Relaxed structures: amorphous Ga60Al22Sn18 oxide

A learned potential made each cell by melting and quenching, and DFT then relaxed it at 0 K.

A cell of the glass, with its volume free (Al9Ga23O62Sn7), relaxed in r2SCAN+rVV10:
101
Lattice="10.4682 0 0 0 10.4682 0 0 0 10.4682" pbc="T T T"
Al 6.007 9.018 0.042
O 9.835 10.271 0
O 5.255 0.123 0.226
O 7.884 6.839 0.238
O 2.15 9.532 0.322
O 4.621 8.002 0.376
O 0.321 7.475 0.532
O 1.318 4.755 0.609
Ga 9.086 8.251 0.667
Sn 8.193 0.721 0.903
O 6.799 4.052 0.944
O 7.52 9.323 0.883
O 1.261 1.964 1.066
O 4.289 2.365 1.079
O 4.244 5.489 1.184
Sn 10.265 3.525 1.26
Al 7.578 5.585 1.378
Ga 5.109 3.922 1.693
Ga 2.511 5.411 1.821
Sn 1.307 8.598 1.946
O 9.125 5.108 2.047
Ga 5.044 0.314 2.107
O 9.102 2.011 2.055
Al 2.733 2.079 2.077
Ga 4.759 7.18 2.112
O 3.246 0.396 2.45
O 2.655 7.161 2.446
O 9.791 8.84 2.435
O 6.731 1.123 2.457
O 6.397 6.257 2.466
O 2.926 3.812 2.709
O 5.278 8.971 2.722
O 0.374 3.738 3.236
O 5.377 3.916 3.619
O 1.361 9.5 3.768
Ga 9.43 4.883 3.862
Sn 7.95 1.428 4.086
O 2.306 1.935 4.073
Ga 9.931 9.53 4.201
Ga 6.21 5.592 4.28
O 4.905 6.942 4.357
Ga 2.778 0.076 4.457
Ga 0.545 2.461 4.538
O 7.998 5.958 4.544
Ga 5.231 8.999 4.549
O 7.953 9.898 4.475
O 4.689 0.481 4.586
O 9.932 0.989 4.558
O 8.513 3.329 4.593
Sn 3.632 3.508 4.621
O 0.085 5.864 5.025
O 2.972 5.236 5.273
O 3.546 8.775 5.435
Al 3.593 6.922 5.611
O 9.637 8.496 5.721
O 6.94 1.757 5.883
Ga 9.072 6.64 5.95
O 1.046 3.315 6.136
O 6.003 4.519 6.053
Ga 5.192 1.145 6.235
Ga 7.686 3.717 6.242
Al 7.959 9.146 6.182
O 6.116 9.328 6.155
O 2.13 0.235 6.325
Ga 1.353 5.47 6.339
O 3.859 2.503 6.366
O 2.054 7.222 6.473
O 8.929 4.978 6.941
O 7.704 7.472 6.912
O 4.74 6.758 7.039
Al 2.301 8.966 6.974
Sn 1.959 2.004 7.481
O 8.397 10.315 7.503
Ga 5.273 8.456 7.554
Sn 5.105 4.91 7.836
O 8.158 2.851 7.853
O 5.64 0.817 7.999
Al 7.403 1.227 7.979
O 3.18 4.577 7.999
O 0.51 5.778 8.206
Ga 9.834 4.062 8.291
O 1.038 8.846 8.256
O 3.649 9.015 8.252
O 0.454 0.958 8.473
Ga 9.905 9.833 8.511
O 1.03 3.358 8.771
O 6.818 5.369 8.791
Ga 7.699 7.042 8.77
O 6.45 8.468 8.936
O 5.454 3.26 9.044
O 9.326 8.01 9.031
O 2.95 1.37 9.146
Al 0.608 7.354 9.172
Ga 1.966 4.985 9.295
Ga 4.734 1.602 9.629
Ga 7.262 3.58 9.638
O 2.343 6.865 9.619
O 7.432 1.576 9.794
Al 3.197 8.367 9.85
O 9.144 3.938 10.047
Ga 1.345 0.706 10.129

A cell of the glass, with its volume free (Al8Ga24O62Sn7), relaxed in r2SCAN+rVV10:
101
Lattice="10.5364 0 0 0 10.5364 0 0 0 10.5364" pbc="T T T"
O 0.715 4.432 0.084
Ga 8.37 6.727 0.381
O 3.945 1.602 0.488
Sn 3.058 3.459 0.466
O 4.839 4.403 0.487
Sn 6.671 3.674 0.583
O 8.547 2.949 0.675
Ga 1.174 6.135 0.814
Ga 2.487 8.881 1.143
Sn 10.399 3.067 1.338
O 5.259 7.28 1.338
O 2.739 5.182 1.626
O 8.714 10.153 1.615
O 1.751 2.511 1.666
O 5.472 9.757 1.838
O 6.152 2.197 1.915
Ga 4.544 5.656 1.932
Ga 4.813 0.903 1.992
O 1.224 9.871 2.104
O 8.571 6.409 2.173
O 0.527 7.091 2.29
O 6.47 4.622 2.513
Ga 1.49 1.059 2.837
O 10.137 1.665 2.779
O 3.068 8.184 2.825
O 0.016 4.507 2.894
O 3.336 0.817 3.15
Ga 8.303 9.248 3.086
Sn 5.054 8.359 3.223
Al 9.94 6.148 3.37
Ga 7.102 6.153 3.42
Al 6.068 3.035 3.499
O 7.029 8.008 3.527
Sn 1.202 8.423 3.664
O 4.992 6.281 3.758
Ga 8.74 1.46 3.951
O 4.417 3.677 3.985
O 7.565 0.049 4.167
O 7.718 2.993 4.224
O 9.822 9.022 4.153
O 5.472 1.5 4.32
Ga 1.037 3.991 4.345
O 1.602 2.195 4.476
Ga 3.649 1.985 4.608
O 8.569 5.814 4.609
O 0.671 6.779 4.798
O 5.084 9.316 5.05
O 1.532 9.647 5.235
Al 6.195 0.226 5.282
O 2.319 4.81 5.308
Ga 4.201 5.022 5.347
O 9.643 0.925 5.467
Ga 8.423 4.174 5.483
O 10.164 3.656 5.566
Al 10.291 9.811 5.793
Ga 0.45 2.011 6.139
O 6.473 6.74 6.082
O 3.672 6.682 6.227
O 3.307 1.369 6.297
Ga 1.792 6.37 6.3
Ga 7.991 7.593 6.637
O 6.543 1.234 6.77
O 4.55 3.75 6.768
Sn 5.116 8.008 6.806
O 9.604 8.523 6.81
Ga 2.477 10.316 6.814
O 7.27 4.063 6.908
O 6.893 9.149 7.046
O 0.607 0.261 7.195
O 1.453 2.89 7.351
Al 5.971 2.83 7.545
O 3.902 9.429 7.558
Al 3.243 2.655 7.678
O 1.729 8.106 7.721
O 0.82 5.76 7.787
O 8.667 6.505 7.982
Ga 6.858 0.075 8.191
O 4.692 1.974 8.508
Ga 8.065 4.804 8.457
Sn 10.462 7.529 8.472
O 9.506 3.603 8.556
Ga 0.824 4.097 8.652
O 2.499 0.727 8.78
O 4.929 7.524 8.907
Ga 3.156 8.165 8.979
Ga 0.722 0.435 9.087
O 8.382 0.545 9.13
O 2.72 3.78 9.108
O 7.033 2.933 9.165
Al 4.134 0.601 9.541
Al 8.789 2.256 9.522
O 10.444 9.347 9.596
O 5.753 10.29 9.602
O 10.466 1.735 10.115
O 7.429 5.329 10.163
O 10.104 6.748 10.288
O 7.574 8.303 10.311
O 3.587 9.496 10.364
Ga 8.799 9.75 10.436
O 2.173 7.452 10.495
Ga 5.637 8.563 10.477

A cell of the glass, with its volume free (Al9Ga23O62Sn7), relaxed in r2SCAN+rVV10:
101
Lattice="10.6249 0 0 0 10.6249 0 0 0 10.6249" pbc="T T T"
O 4.487 7.719 0.033
O 0.795 1.27 0.2
O 3.576 2.768 0.228
O 9.974 5.897 0.309
Ga 2.65 1.033 0.459
O 9.228 3.24 0.667
O 7.103 6.984 0.891
Ga 8.948 7.282 0.954
O 1.278 4.096 1.139
Ga 8.934 10.245 1.132
Sn 3.236 4.66 1.283
O 5.346 4.851 1.43
Ga 3.968 8.636 1.52
O 2.438 9.578 1.47
O 5.138 10.152 1.474
O 6.845 2.474 1.556
Sn 0.389 2.506 1.946
Ga 0.313 5.607 1.949
O 2.201 6.264 2.07
O 2.166 1.419 2.248
Ga 6.041 6.325 2.296
O 10.335 10.057 2.287
Ga 8.378 3.296 2.479
O 7.71 10.234 2.499
Al 5.625 3.372 2.562
O 9.812 7.069 2.563
O 4.604 7.48 2.817
O 9.385 1.746 2.881
Ga 6.03 0.226 2.983
O 9.915 4.349 2.969
O 3.86 3.933 3.076
Sn 1.535 10.078 3.173
O 5.161 1.816 3.372
O 7.015 4.099 3.501
Ga 9.232 10.595 3.809
O 1.177 2.959 3.893
Ga 2.37 6.747 3.859
Sn 3.105 2.316 3.975
O 6.713 6.61 3.995
O 1.305 8.267 3.963
O 3.053 0.335 4.276
O 0.835 5.825 4.449
Ga 10.193 7.392 4.405
O 5.473 9.696 4.384
O 0.363 0.067 4.723
Al 0.089 4.163 4.716
Ga 5.315 7.695 4.697
O 9.06 8.884 4.768
O 7.89 0.524 5.029
Ga 7.68 5.183 4.994
O 3.555 7.148 5.214
O 8.989 3.69 5.302
O 9.097 6.32 5.596
Ga 4.173 10.315 5.564
O 3.755 2.774 5.78
Ga 8.476 2.046 5.965
Sn 7.597 9.292 6.097
O 0.929 3.932 6.297
O 6.382 4.999 6.339
O 6.004 8.193 6.344
Ga 5.245 3.522 6.401
O 2.641 9.573 6.395
O 10.087 1.396 6.631
O 6.718 2.345 6.608
O 0.558 8.014 6.709
Sn 0.434 10.127 6.696
Ga 2.497 7.718 6.771
O 4.637 0.261 7.28
Ga 0.907 2.416 7.396
Ga 9.574 6.795 7.377
Al 1.612 4.911 7.596
O 2.885 6.081 7.611
O 8.622 8.374 7.626
O 7.62 10.617 7.674
O 1.714 0.719 7.849
Ga 6.188 1.12 7.842
Al 3.154 10.196 8.15
O 5.049 3.763 8.256
Ga 6.618 5.042 8.264
O 0.159 5.609 8.289
O 2.202 3.445 8.392
O 8.298 5.917 8.537
O 3.182 8.4 8.474
O 10.155 10.22 8.595
O 10.237 2.75 8.809
O 5.591 6.479 8.862
Al 8.45 9.572 8.973
Al 3.799 6.814 9.115
Al 3.656 3.65 9.296
O 7.599 3.692 9.268
Al 10.285 1.117 9.502
Sn 9.481 4.519 9.537
O 6.078 1.402 9.655
O 6.657 9.198 9.677
O 3.631 0.104 9.806
O 3.354 5.293 10.014
Al 6.172 7.562 10.104
O 8.665 0.752 10.287
Ga 5.427 10.45 10.321
Ga 7.526 2.329 10.492
O 9.056 8.806 10.586

A cell of the glass, with its volume free (Al8Ga24O62Sn7), relaxed in r2SCAN+rVV10:
101
Lattice="10.6115 0 0 0 10.6115 0 0 0 10.6115" pbc="T T T"
O 3.698 6.27 0.003
O 0.564 3.844 0.084
O 1.12 7.525 0.059
Al 2.778 0.132 0.246
Ga 9.881 7.446 0.334
O 3.356 9.027 0.351
O 1.884 1.593 0.908
Ga 7.91 9.547 0.928
O 6.673 2.322 1.017
O 6.102 8.675 1.001
O 4.443 0.584 1.1
Ga 8.543 2.713 1.236
Ga 4.103 4.826 1.185
O 5.942 5.263 1.24
Sn 2.677 7.388 1.42
O 9.964 6.047 1.505
Ga 0.719 4.848 1.636
O 9.589 8.926 1.586
Ga 6.133 6.976 1.892
O 2.417 5.351 1.979
Ga 6.378 3.682 2.328
O 8.181 4.186 2.326
Ga 0.831 1.407 2.371
O 9.59 1.665 2.38
Ga 5.377 10.502 2.528
O 7.256 10.574 2.475
O 4.58 3.638 2.604
O 4.386 7.108 2.642
O 7.612 7.132 2.88
O 1.634 7.913 3.025
Ga 10.418 8.822 3.21
O 0.093 4.387 3.317
Sn 9.005 5.812 3.278
O 0.91 10.446 3.324
O 1.841 2.432 3.497
Ga 3.685 2.622 3.788
Sn 8.362 0.944 3.902
O 4.684 1.121 3.884
O 7.024 2.499 3.874
O 4.996 9.314 3.93
O 10.197 7.187 4.16
Al 4.658 7.578 4.384
Al 1.315 3.878 4.469
O 9.103 9.788 4.511
Al 1.435 7.234 4.744
O 3.135 4.079 4.851
O 8.673 5.018 5.14
Ga 1.456 10.519 5.092
O 5.729 6.48 5.171
Ga 7.741 3.449 5.305
O 3.14 7.508 5.328
Al 4.689 10.554 5.25
O 8.989 2.102 5.541
O 0.931 8.77 5.549
O 1.15 5.565 5.584
O 3.033 0.458 5.781
O 1.049 3.051 6.032
O 0.204 0.461 6.327
O 5.961 0.819 6.349
O 6.286 3.84 6.37
Ga 10.026 5.462 6.377
O 4.923 9.168 6.421
Sn 9.765 9.241 6.42
Al 5.842 5.621 6.647
Sn 2.661 4.211 6.794
O 9.558 7.176 6.826
Al 10.344 2.151 6.933
Ga 3.45 8.23 7.109
Ga 5.511 2.404 7.224
O 3.685 2.512 7.299
O 7.875 9.1 7.267
O 4.228 5.373 7.408
Ga 6.232 9.903 7.487
O 9.855 3.996 7.565
Ga 2.669 0.867 7.685
O 6.977 6.032 7.89
O 2.568 9.659 7.979
O 9.219 1.263 8.133
O 2.161 7.158 8.085
O 1.123 1.83 8.399
Sn 8.271 7.349 8.379
O 10.302 9.131 8.415
O 4.618 7.649 8.64
O 2.199 4.581 8.716
O 6.182 2.213 8.939
Al 3.456 6.179 8.865
Ga 1.425 8.594 9.103
Ga 7.895 1.714 9.319
O 5.937 10.163 9.257
Ga 10.216 0.166 9.363
Ga 9.898 4.421 9.373
O 9.623 6.2 9.415
O 3.434 1.146 9.488
Sn 2.167 2.863 9.859
Ga 5.017 8.778 10.044
O 8.706 3.215 10.102
O 8.281 8.188 10.192
O 1.136 10.196 10.231
O 8.638 0.425 10.504
Ga 5.119 1.888 10.513
O 3.979 3.42 10.563

A cell of the glass, with its volume free (Al9Ga23O62Sn7), relaxed in r2SCAN+rVV10:
101
Lattice="10.5925 0 0 0 10.5925 0 0 0 10.5925" pbc="T T T"
Ga 3.746 6.703 0.125
O 8.254 6.997 0.165
Al 9.336 0.687 0.422
O 0.413 1.227 0.413
O 7.33 4.372 0.495
Al 3.652 3.705 0.622
O 0.939 8.58 0.619
O 8.344 2.007 0.999
O 1.851 3.326 1.003
Sn 9.986 7.262 0.999
O 3.457 8.297 1.083
Sn 9.192 3.853 1.163
Ga 6.777 7.121 1.177
Ga 4.79 9.58 1.194
O 3.172 5.386 1.256
Al 6.587 2.482 1.412
O 9.011 9.957 1.54
O 5.004 3.403 1.829
O 6.357 8.84 1.766
O 9.964 5.48 1.937
Ga 1.223 1.898 2.081
Al 2.14 9.161 2.073
O 6.12 0.877 2.386
O 3.683 10.288 2.539
O 1.151 0.075 2.576
O 10.267 2.832 2.709
O 6.786 6.106 2.71
Ga 7.471 10.135 2.662
Ga 2.598 4.892 2.906
O 9.873 7.962 2.903
O 7.316 3.282 2.963
Ga 10.05 10.013 3.249
Ga 5.878 4.505 3.251
O 2.351 3.088 3.41
O 1.906 8.135 3.542
Ga 4.781 0.566 3.703
O 8.658 0.728 3.72
O 4.206 5.388 3.722
O 1.126 5.276 3.992
Ga 0.379 6.954 3.962
O 7.726 8.879 4.062
Al 8.148 2.324 4.229
Ga 7.424 7.023 4.167
Ga 0.24 3.646 4.284
O 4.194 1.871 4.913
O 0.179 9.794 4.903
Al 2.764 2.868 5.115
O 9.185 3.557 5.094
O 6.28 4.857 5.213
O 5.927 7.468 5.233
O 5.673 10.447 5.238
O 8.723 6.332 5.277
Al 1.77 8.724 5.291
O 1.08 2.357 5.446
Sn 4.505 6.056 5.574
O 7.139 2.329 5.658
O 0.551 7.436 5.73
Ga 6.801 9.053 5.715
Ga 0.479 0.669 6.022
O 3.185 7.708 5.997
O 3.259 4.234 6.088
O 2.183 10.304 6.085
Sn 5.531 1.573 6.437
Sn 8.028 4.683 6.379
Al 9.693 7.292 6.699
O 9.434 0.505 6.848
O 8.261 8.48 6.785
O 9.714 5.601 7.406
O 4.469 5.997 7.55
O 6.804 0.606 7.735
Ga 2.543 0.069 7.837
O 4.291 0.616 7.788
Ga 3.623 7.746 7.834
Ga 8.413 1.589 7.904
O 5.108 3.062 7.86
O 5.413 8.422 7.88
O 8.009 3.353 8.011
Ga 3.576 4.416 8.002
O 1.26 1.321 8.108
O 7.053 5.649 8.104
O 10.467 8.343 8.183
Ga 9.066 9.561 8.178
O 1.779 4.151 8.588
O 2.504 9.109 8.709
Ga 0.133 5.091 8.847
Ga 6.707 7.286 8.83
Ga 6.082 9.877 8.812
O 2.685 6.822 9.224
O 8.985 0.488 9.329
Sn 6.459 4.077 9.292
O 7.573 8.891 9.253
Ga 4.74 1.553 9.363
Al 1.245 8.003 9.446
Sn 1.288 2.499 9.729
O 4.464 4.55 9.798
O 10.126 3.657 9.907
O 0.316 6.502 9.961
O 3.286 2.178 10.165
O 6.19 2.257 10.206
O 5.033 10.426 10.192
O 5.577 6.967 10.361

A cell of the glass, with its volume free (Al9Ga23O62Sn7), relaxed in r2SCAN+rVV10:
101
Lattice="10.4572 0 0 0 10.4572 0 0 0 10.4572" pbc="T T T"
O 6.955 2.39 0.071
Ga 9.396 10.05 0.117
O 7.336 10.098 0.214
Ga 3.234 1.208 0.347
O 5.213 4.982 0.315
O 2.458 4.831 0.7
O 9.937 5.753 0.668
O 3.361 9.558 0.671
O 6.093 7.324 0.755
O 9.09 8.326 0.983
O 4.947 1.299 1.059
Ga 8.437 2.305 1.131
Ga 1.05 3.646 1.074
O 7.346 4.563 1.359
O 1.979 1.999 1.535
O 1.033 7.671 1.459
O 0.215 10.358 1.612
Sn 7.165 8.71 1.686
O 9.792 3.285 1.91
Ga 2.171 6.281 1.909
Sn 5.721 5.766 2.148
Sn 9.005 5.191 2.274
O 3.862 7.033 2.255
Al 3.82 8.916 2.296
Ga 5.683 1.966 2.614
O 7.59 1.739 2.692
O 1.242 4.811 2.743
O 7.633 6.853 2.66
Sn 10.205 8.743 2.716
Ga 1.467 0.727 2.829
O 5.542 9.22 2.827
O 5.192 3.732 3.006
O 8.319 9.611 3.086
O 2.874 10.04 3.357
Ga 8.675 0.843 3.985
O 5.131 1.062 4.108
Ga 2.061 3.8 4.053
O 9.706 7.36 4.094
O 0.083 0.07 4.15
O 8.491 4.914 4.19
O 5.865 5.968 4.206
O 2.035 7.394 4.241
O 2.044 1.952 4.317
Al 6.038 9.908 4.522
Ga 7.68 6.788 4.583
Ga 5.273 4.333 4.772
O 3.44 4.773 4.889
O 9.539 2.221 5.026
Ga 3.531 0.557 5.107
O 6.682 8.276 5.136
O 0.809 4.352 5.242
O 7.421 0.418 5.295
Ga 9.474 4.007 5.433
Al 2.988 6.448 5.371
Ga 0.564 7.482 5.376
Ga 0.636 1.301 5.664
O 4.788 9.76 5.833
O 6.412 3.87 6.208
O 1.999 0.173 6.37
O 8.298 6.405 6.386
O 4.044 1.993 6.54
O 1.507 6.353 6.535
O 3.964 7.096 6.612
O 10.259 8.507 6.719
Sn 5.6 8.216 6.883
Al 1.224 4.467 6.96
Ga 7.916 0.244 7.056
O 1.304 2.59 7.136
O 9.716 0.756 7.308
Ga 5.615 2.533 7.321
O 9.872 4.313 7.322
Ga 7.267 5.17 7.401
Al 8.828 7.759 7.55
O 7.559 8.978 7.555
Ga 2.85 1.558 7.915
O 2.669 4.839 7.87
Ga 0.918 9.578 7.88
O 6.162 6.494 7.962
O 6.697 1.224 8.064
Al 2.39 6.751 8.166
O 2.419 8.583 8.335
Sn 0.028 2.044 8.683
O 5.361 3.679 8.752
O 5.186 8.701 8.847
O 1.475 0.639 8.955
O 7.899 4.432 8.97
O 8.901 6.884 9.04
O 4.175 0.539 9.123
O 0.895 6.429 9.147
Ga 9.72 5.18 9.171
O 10.27 9.037 9.335
Al 3.626 9.291 9.392
O 3.642 6.567 9.465
O 2.896 2.625 9.552
Sn 3.606 4.485 9.574
Ga 5.418 6.982 9.574
O 0.278 3.663 9.755
Ga 6.073 0.842 9.913
Al 6.611 4.036 10.128
O 9.361 1.385 10.204
Al 10.31 7.403 10.283
